Relaxed structures: P21/c La2SiO5(10-1) on Fm-3m CaO(100)

2 cells of La2SiO5(10-1) on 12 of CaO(100), with [101] along [010]; the film is strained by −1.0% and −4.2% in the plane and +2.2% along its normal. The learned potential PET-MAD placed the film on the substrate, for up to three pairs of terminations. DFT then relaxed up to 6 Å on each side of the interface, with the rest of the substrate held and the rest of the film rigid, and the same atoms of each slab alone.

The interface (96 Ca, 48 La, 216 O and 24 Si atoms), relaxed in r2SCAN+rVV10:
384
Lattice="-6.7783 6.7783 0 -10.1675 -10.1675 0 0 0 50.4" pbc="T T F"
Ca -11.861 -5.087 6.546
Ca -8.472 -5.087 6.546
Ca -15.25 -1.697 6.546
Ca -11.861 -1.697 6.546
Ca -8.472 -1.697 6.546
Ca -5.083 -1.698 6.546
Ca -11.861 1.692 6.546
Ca -8.472 1.692 6.546
Ca -5.083 1.692 6.546
Ca -1.694 1.692 6.546
Ca -8.472 5.081 6.546
Ca -5.083 5.081 6.546
O -10.168 -6.781 6.577
O -13.557 -3.392 6.577
O -10.168 -3.392 6.577
O -6.779 -3.392 6.577
O -13.557 -0.003 6.577
O -10.168 -0.003 6.577
O -6.779 -0.003 6.577
O -3.39 -0.003 6.577
O -10.168 3.386 6.577
O -6.779 3.386 6.577
O -3.39 3.386 6.577
O -6.779 6.775 6.577
O -8.474 -8.473 8.922
Ca -10.167 -6.779 8.912
O -11.863 -5.084 8.922
O -8.474 -5.084 8.922
O -5.085 -5.084 8.922
Ca -13.556 -3.39 8.912
Ca -10.167 -3.39 8.912
Ca -6.778 -3.39 8.912
O -11.863 -1.695 8.922
O -8.474 -1.695 8.922
O -5.085 -1.695 8.922
O -1.695 -1.695 8.922
Ca -13.556 -0.001 8.912
Ca -10.167 -0.001 8.912
Ca -6.778 -0.001 8.912
Ca -3.389 -0.001 8.912
O -8.474 1.694 8.922
O -5.085 1.694 8.922
O -1.695 1.694 8.922
Ca -10.167 3.388 8.912
Ca -6.778 3.388 8.912
Ca -3.389 3.388 8.912
O -5.085 5.084 8.922
Ca -6.778 6.777 8.912
Ca -8.473 -8.473 11.303
O -10.168 -6.778 11.303
O -6.778 -6.778 11.303
Ca -11.862 -5.084 11.303
Ca -8.473 -5.084 11.303
Ca -5.084 -5.084 11.303
O -13.557 -3.389 11.303
O -10.168 -3.389 11.303
O -6.778 -3.389 11.303
O -3.389 -3.389 11.303
Ca -11.862 -1.695 11.303
Ca -8.473 -1.695 11.303
Ca -5.084 -1.695 11.303
Ca -1.695 -1.695 11.303
O -10.168 0 11.303
O -6.778 0 11.303
O -3.389 0 11.303
O 0 0 11.303
Ca -8.473 1.695 11.303
Ca -5.084 1.695 11.303
Ca -1.695 1.695 11.303
O -6.778 3.389 11.303
O -3.389 3.389 11.303
Ca -5.084 5.084 11.303
O -8.473 -8.473 13.7
Ca -10.168 -6.778 13.7
Ca -6.778 -6.778 13.7
O -11.862 -5.084 13.7
O -8.473 -5.084 13.7
O -5.084 -5.084 13.7
Ca -13.557 -3.389 13.7
Ca -10.168 -3.389 13.7
Ca -6.778 -3.389 13.7
Ca -3.389 -3.389 13.7
O -11.862 -1.695 13.7
O -8.473 -1.695 13.7
O -5.084 -1.695 13.7
O -1.695 -1.695 13.7
Ca -10.168 0 13.7
Ca -6.778 0 13.7
Ca -3.389 0 13.7
Ca 0 0 13.7
O -8.473 1.695 13.7
O -5.084 1.695 13.7
O -1.695 1.695 13.7
Ca -6.778 3.389 13.7
Ca -3.389 3.389 13.7
O -5.084 5.084 13.7
Ca -8.473 -8.473 16.096
O -10.168 -6.778 16.096
O -6.778 -6.778 16.096
Ca -11.862 -5.084 16.096
Ca -8.473 -5.084 16.096
Ca -5.084 -5.084 16.096
O -13.557 -3.389 16.096
O -10.168 -3.389 16.096
O -6.778 -3.389 16.096
O -3.389 -3.389 16.096
Ca -11.862 -1.695 16.096
Ca -8.473 -1.695 16.096
Ca -5.084 -1.695 16.096
Ca -1.695 -1.695 16.096
O -10.168 0 16.096
O -6.778 0 16.096
O -3.389 0 16.096
O 0 0 16.096
Ca -8.473 1.695 16.096
Ca -5.084 1.695 16.096
Ca -1.695 1.695 16.096
O -6.778 3.389 16.096
O -3.389 3.389 16.096
Ca -5.084 5.084 16.096
O -8.473 -8.473 18.493
Ca -10.168 -6.778 18.493
Ca -6.778 -6.778 18.493
O -11.862 -5.084 18.493
O -8.473 -5.084 18.493
O -5.084 -5.084 18.493
Ca -13.557 -3.389 18.493
Ca -10.168 -3.389 18.493
Ca -6.778 -3.389 18.493
Ca -3.389 -3.389 18.493
O -11.862 -1.695 18.493
O -8.473 -1.695 18.493
O -5.084 -1.695 18.493
O -1.695 -1.695 18.493
Ca -10.168 0 18.493
Ca -6.778 0 18.493
Ca -3.389 0 18.493
Ca 0 0 18.493
O -8.473 1.695 18.493
O -5.084 1.695 18.493
O -1.695 1.695 18.493
Ca -6.778 3.389 18.493
Ca -3.389 3.389 18.493
O -5.084 5.084 18.493
O -10.168 -6.78 20.81
Ca -11.898 -5.058 20.801
Ca -8.456 -5.066 20.828
O -13.598 -3.383 20.844
Ca -1.73 1.703 20.848
O -6.765 -6.754 20.896
O -10.157 -3.379 20.858
O -6.723 -3.38 20.943
O -3.407 -3.393 20.908
Ca -15.244 -1.696 20.866
Ca -11.882 -1.711 20.862
Ca -8.462 -1.727 20.924
Ca -5.082 -1.683 20.91
O -10.14 -0.022 20.914
O -3.403 -0.025 20.924
O -0.022 0.023 20.867
Ca -11.845 1.663 20.916
Ca -8.435 1.684 20.909
Ca -5.08 1.703 20.914
O -6.764 3.4 20.907
O -3.428 3.408 20.857
Ca -8.453 5.093 20.897
Ca -5.108 5.108 20.893
O -6.768 -0.035 20.962
Ca -10.194 -6.705 23.037
O -11.923 -5.12 23.028
O -8.493 -5.081 23.064
O -11.929 -1.738 23.11
Ca -10.233 -10.061 23.232
O -11.889 -8.336 23.155
Ca -13.54 -6.709 23.199
O -8.44 1.742 23.227
O -5.002 1.751 23.235
Ca -10.046 3.379 23.169
O -8.468 5.059 23.243
O -8.523 -8.41 23.257
Ca -6.878 -6.79 23.306
O -15.306 -4.947 23.346
Ca -10.27 -3.534 23.259
Ca -13.548 -3.385 23.269
Ca -10.179 -0.211 23.252
Ca -6.857 -3.484 23.361
Ca -6.786 0.121 23.388
Ca -3.317 0.076 23.389
Ca -6.682 3.449 23.382
O -8.508 -1.801 23.467
O -11.679 1.589 23.483
O -5.045 -1.772 23.632
O -0.522 0.477 25.487
O -10.659 -4.5 25.566
O -6.385 -3.961 25.623
O -6.129 0.375 25.633
O -13.366 -3.72 25.662
O -7.928 -6.247 25.817
O -11.137 -0.894 25.805
O -3.248 -0.034 25.831
La -11.057 1.368 25.915
O -5.939 3.664 25.919
La -5.149 -1.813 26.028
O -8.72 0.987 26.193
La -10.187 -7.149 26.344
La -15.636 -4.24 26.316
Si -12.076 -4.466 26.394
La -9.587 -2.424 26.521
Si -1.777 0.214 26.504
Si -7.243 -4.974 26.599
Si -7.352 0.335 26.719
La -4.536 1.978 26.75
O -3.585 -3.363 26.836
La -13.213 -1.436 26.782
O -12.478 -5.967 26.862
La -8.063 3.348 26.872
O -7.477 -1.22 27.144
O -15.481 -1.954 27.195
O -1.265 -1.048 27.405
O -1.931 1.601 27.36
O -6.104 -5.775 27.495
O -8.137 -4.031 27.524
O -11.737 -3.382 27.596
O -6.755 1.401 27.817
O -10.008 -6.555 28.619
O -5.033 -1.594 28.56
O -9.859 -1.527 28.791
O -4.729 3.473 28.808
O -15.717 -4.178 28.886
O -10.586 1.045 29.021
O -13.289 -1.518 29.123
O -4.192 0.94 29.111
O -8.21 3.473 29.185
La -12.463 -7.259 29.457
La -3.771 -3.461 29.511
La -7.517 -2.299 29.485
La -8.779 -8.613 29.596
Si -4.626 -0.494 29.71
O -9.37 -4.005 29.756
Si -9.919 -0.222 29.778
Si -4.844 4.801 29.756
Si -9.685 -5.557 29.908
La -6.136 -6.128 29.989
La -11.581 -3.034 30.023
La -1.094 -1.056 29.954
La -6.51 2.019 30.109
O -13.558 -4.973 30.304
O -11.007 -8.931 30.351
O -5.933 -3.827 30.36
O -8.452 0.044 30.37
O -3.415 -1.196 30.568
O -8.475 -6.348 30.66
O -11.08 -5.639 30.742
O -5.926 -0.374 30.671
O -11.045 -0.66 30.917
O -5.961 4.423 30.917
O -7.906 -2.479 31.867
O -2.822 2.604 31.867
O -13.01 -2.758 32.109
O -7.926 2.326 32.109
O -8.75 -8.715 32.173
O -3.666 -3.631 32.173
O -6.267 -6.063 32.402
O -10.451 -3.207 32.388
O -1.183 -0.98 32.402
O -5.367 1.877 32.388
La -12.41 -5.177 32.741
La -7.327 -0.093 32.741
La -11.083 -8.86 32.821
La -5.999 -3.777 32.821
Si -9.019 -2.857 33.005
Si -14.337 -2.64 33.038
Si -3.936 2.227 33.005
Si -9.253 2.444 33.038
La -8.471 -6.395 33.211
La -3.387 -1.311 33.211
La -11.565 -0.953 33.29
La -6.481 4.131 33.29
O -10.77 -6.653 33.632
O -14.687 -4.079 33.646
O -5.687 -1.57 33.632
O -9.603 1.005 33.646
O -8.342 -4.074 33.859
O -9.132 -1.523 33.93
O -3.258 1.01 33.859
O -4.048 3.561 33.93
O -13.958 -1.513 34.167
O -8.874 3.571 34.167
O -12.137 -4.661 35.119
O -7.053 0.423 35.119
O -10.975 -8.878 35.427
O -5.891 -3.794 35.427
O -11.881 0.433 35.359
O -6.797 5.517 35.359
O -11.409 -2.094 35.64
O -6.325 2.989 35.64
O -8.543 -6.298 35.657
O -3.459 -1.214 35.657
La -14.529 -5.219 35.997
La -9.445 -0.135 35.997
La -10.843 -6.557 36.077
La -5.759 -1.474 36.077
Si -11.756 -3.534 36.248
Si -6.672 1.55 36.248
Si -5.212 -5.01 36.282
Si -0.128 0.074 36.282
La -8.231 -4.093 36.466
La -13.68 -0.996 36.547
La -3.147 0.991 36.466
La -8.596 4.088 36.547
O -13.051 -6.89 36.885
O -15.641 -2.965 36.895
O -7.968 -1.807 36.885
O -10.557 2.118 36.895
O -10.565 -4.238 37.112
O -5.481 0.846 37.112
O -13.081 -3.414 37.181
O -7.997 1.67 37.181
O -6.32 -5.385 37.425
O -1.236 -0.301 37.425
O -9.96 -0.426 38.375
O -4.876 4.658 38.375
O -8.285 -7.483 38.617
O -3.201 -2.399 38.617
O -10.803 -6.662 38.681
O -5.719 -1.578 38.681
O -8.325 -4.019 38.906
O -12.522 -1.172 38.918
O -3.241 1.065 38.906
O -7.438 3.912 38.918
La -14.49 -3.108 39.221
La -9.406 1.976 39.221
La -13.144 -6.815 39.325
La -8.06 -1.732 39.325
Si -9.617 -7.37 39.537
Si -4.533 -2.287 39.537
Si -11.085 -0.794 39.513
Si -6.002 4.29 39.513
La -10.518 -4.341 39.734
La -5.434 0.743 39.734
La -6.82 -5.662 39.829
La -1.736 -0.578 39.829
O -10.032 -8.797 40.125
O -12.824 -4.573 40.1
O -4.949 -3.713 40.125
O -7.74 0.51 40.1
O -10.421 -2.007 40.383
O -11.173 0.565 40.397
O -5.337 3.076 40.383
O -6.089 5.648 40.397
O -9.202 -6.264 40.679
O -4.118 -1.18 40.679
O -14.231 -2.508 41.56
O -9.147 2.576 41.56
O -7.189 -4.305 41.848
O -2.105 0.779 41.848
O -13.111 -6.833 41.883
O -8.027 -1.749 41.883
O -10.657 -4.321 42.179
O -13.335 0.005 42.219
O -5.573 0.763 42.179
O -8.251 5.089 42.219
La -13.004 -4.472 42.458
La -16.525 -3.051 42.506
La -7.92 0.612 42.458
La -11.441 2.032 42.506
Si -7.328 -2.953 42.76
Si -13.754 -1.451 42.757
Si -2.244 2.131 42.76
Si -8.67 3.633 42.757
La -10.295 -2.017 42.949
La -5.212 3.067 42.949
La -9.026 -5.801 43.002
La -3.942 -0.717 43.002
O -10.941 -7.586 43.229
O -15.169 -4.825 43.233
O -5.857 -2.503 43.229
O -10.085 0.259 43.233
O -12.559 -2.277 43.488
O -7.475 2.807 43.488
O -8.335 -8.068 43.618
O -3.252 -2.984 43.618
O -8.47 -3.369 43.862
O -3.387 1.715 43.862

The strained slab of P21/c La2SiO5(10-1) alone (48 La, 120 O and 24 Si atoms), relaxed in r2SCAN+rVV10:
192
Lattice="-6.7783 6.7783 0 -10.1675 -10.1675 0 0 0 32" pbc="T T F"
O -5.735 -4.52 6.781
O -0.652 0.563 6.781
O -10.966 -4.891 7.028
O -5.882 0.193 7.028
O -13.52 -3.895 7.144
O -8.436 1.189 7.144
O -8.353 -5.389 7.399
O -10.916 -1.355 7.42
O -3.27 -0.307 7.399
O -5.832 3.729 7.421
La -10.287 -7.152 7.641
La -5.203 -2.068 7.641
La -15.778 -4.164 7.71
La -10.694 0.919 7.71
Si -6.889 -4.925 7.878
Si -12.331 -4.73 7.886
Si -1.806 0.159 7.878
Si -7.247 0.354 7.886
La -9.558 -3.136 8.14
La -4.474 1.948 8.14
La -13.076 -1.713 8.198
La -7.993 3.371 8.198
O -12.761 -6.19 8.41
O -7.678 -1.107 8.41
O -8.644 -8.629 8.458
O -3.561 -3.545 8.458
O -6.189 -6.121 8.773
O -7.037 -3.566 8.779
O -1.105 -1.037 8.773
O -1.954 1.518 8.778
O -11.854 -3.679 9.089
O -6.77 1.405 9.089
O -10.109 -6.69 9.96
O -5.025 -1.606 9.96
O -15.651 -4.163 10.26
O -9.826 -1.659 10.265
O -10.568 0.921 10.26
O -4.742 3.425 10.265
O -9.274 -4.151 10.523
O -13.261 -1.612 10.544
O -4.19 0.933 10.524
O -8.178 3.472 10.544
La -12.482 -7.282 10.821
La -7.399 -2.199 10.821
La -8.789 -8.606 10.918
La -3.706 -3.522 10.918
Si -9.679 -5.587 11.106
Si -4.595 -0.503 11.106
Si -9.907 -0.291 11.141
Si -4.823 4.793 11.141
La -6.15 -6.141 11.319
La -1.066 -1.057 11.319
La -11.58 -3.063 11.433
La -6.496 2.021 11.434
O -10.989 -8.939 11.737
O -13.544 -5.001 11.722
O -5.905 -3.856 11.737
O -8.46 0.083 11.722
O -8.475 -6.309 11.936
O -3.391 -1.225 11.936
O -10.999 -5.488 12.045
O -5.916 -0.404 12.045
O -11.048 -0.647 12.276
O -5.964 4.437 12.276
O -7.909 -2.466 13.227
O -2.825 2.617 13.227
O -8.753 -8.702 13.532
O -3.669 -3.618 13.532
O -13.013 -2.745 13.469
O -7.929 2.339 13.469
O -10.454 -3.194 13.748
O -5.37 1.89 13.748
O -6.27 -6.05 13.762
O -1.187 -0.967 13.762
La -12.413 -5.164 14.1
La -7.33 -0.08 14.1
La -11.086 -8.847 14.18
La -6.002 -3.764 14.18
Si -9.022 -2.844 14.365
Si -14.34 -2.627 14.398
Si -3.938 2.24 14.365
Si -9.256 2.457 14.398
La -8.474 -6.381 14.57
La -3.39 -1.298 14.57
La -11.568 -0.94 14.649
La -6.484 4.144 14.649
O -10.773 -6.64 14.991
O -14.69 -4.066 15.006
O -5.69 -1.557 14.991
O -9.606 1.018 15.006
O -8.345 -4.061 15.219
O -3.261 1.023 15.219
O -9.135 -1.51 15.289
O -4.051 3.574 15.289
O -13.961 -1.5 15.527
O -8.877 3.584 15.527
O -12.14 -4.648 16.478
O -7.056 0.436 16.478
O -11.884 0.446 16.718
O -6.8 5.53 16.718
O -10.978 -8.865 16.787
O -5.894 -3.781 16.787
O -8.546 -6.285 17.017
O -11.412 -2.081 17
O -3.462 -1.201 17.017
O -6.328 3.002 17
La -10.846 -6.544 17.436
La -14.532 -5.206 17.356
La -5.762 -1.461 17.436
La -9.448 -0.122 17.356
Si -5.215 -4.996 17.641
Si -11.759 -3.521 17.608
Si -0.131 0.087 17.641
Si -6.675 1.563 17.608
La -8.234 -4.08 17.825
La -3.15 1.004 17.825
La -13.683 -0.983 17.906
La -8.599 4.101 17.906
O -13.054 -6.877 18.245
O -7.971 -1.793 18.245
O -15.644 -2.952 18.255
O -10.56 2.132 18.255
O -10.568 -4.225 18.471
O -13.084 -3.401 18.54
O -5.484 0.859 18.471
O -8 1.683 18.54
O -6.323 -5.372 18.784
O -1.24 -0.288 18.784
O -9.963 -0.413 19.735
O -4.879 4.671 19.735
O -8.288 -7.47 19.976
O -10.806 -6.649 20.04
O -3.204 -2.386 19.976
O -5.722 -1.565 20.04
O -8.328 -4.006 20.265
O -12.525 -1.159 20.278
O -3.245 1.078 20.265
O -7.441 3.925 20.278
La -14.493 -3.095 20.581
La -9.409 1.989 20.581
La -13.147 -6.802 20.685
La -8.063 -1.719 20.685
Si -9.62 -7.357 20.896
Si -4.536 -2.274 20.896
Si -11.088 -0.781 20.872
Si -6.005 4.303 20.872
La -10.521 -4.328 21.094
La -5.437 0.756 21.094
La -6.823 -5.649 21.188
La -1.739 -0.565 21.188
O -10.035 -8.784 21.484
O -12.827 -4.56 21.459
O -4.952 -3.7 21.484
O -7.743 0.523 21.459
O -10.424 -1.994 21.742
O -5.34 3.09 21.742
O -11.176 0.578 21.757
O -6.092 5.662 21.757
O -9.205 -6.251 22.038
O -4.121 -1.167 22.038
O -14.234 -2.495 22.919
O -9.15 2.589 22.919
O -13.114 -6.82 23.243
O -7.192 -4.291 23.207
O -8.03 -1.736 23.243
O -2.108 0.792 23.207
O -10.66 -4.308 23.539
O -5.576 0.776 23.539
O -13.338 0.018 23.579
O -8.254 5.102 23.579
La -13.007 -4.459 23.817
La -7.923 0.625 23.817
La -16.528 -3.038 23.865
La -11.444 2.045 23.865
Si -7.331 -2.94 24.12
Si -13.757 -1.438 24.116
Si -2.247 2.144 24.12
Si -8.673 3.646 24.116
La -10.298 -2.004 24.308
La -5.215 3.08 24.308
La -9.029 -5.788 24.362
La -3.945 -0.704 24.362
O -10.944 -7.573 24.588
O -15.172 -4.811 24.593
O -5.86 -2.489 24.588
O -10.088 0.272 24.593
O -12.562 -2.264 24.847
O -7.478 2.82 24.847
O -8.338 -8.055 24.978
O -3.255 -2.971 24.978
O -8.473 -3.356 25.221
O -3.39 1.728 25.221
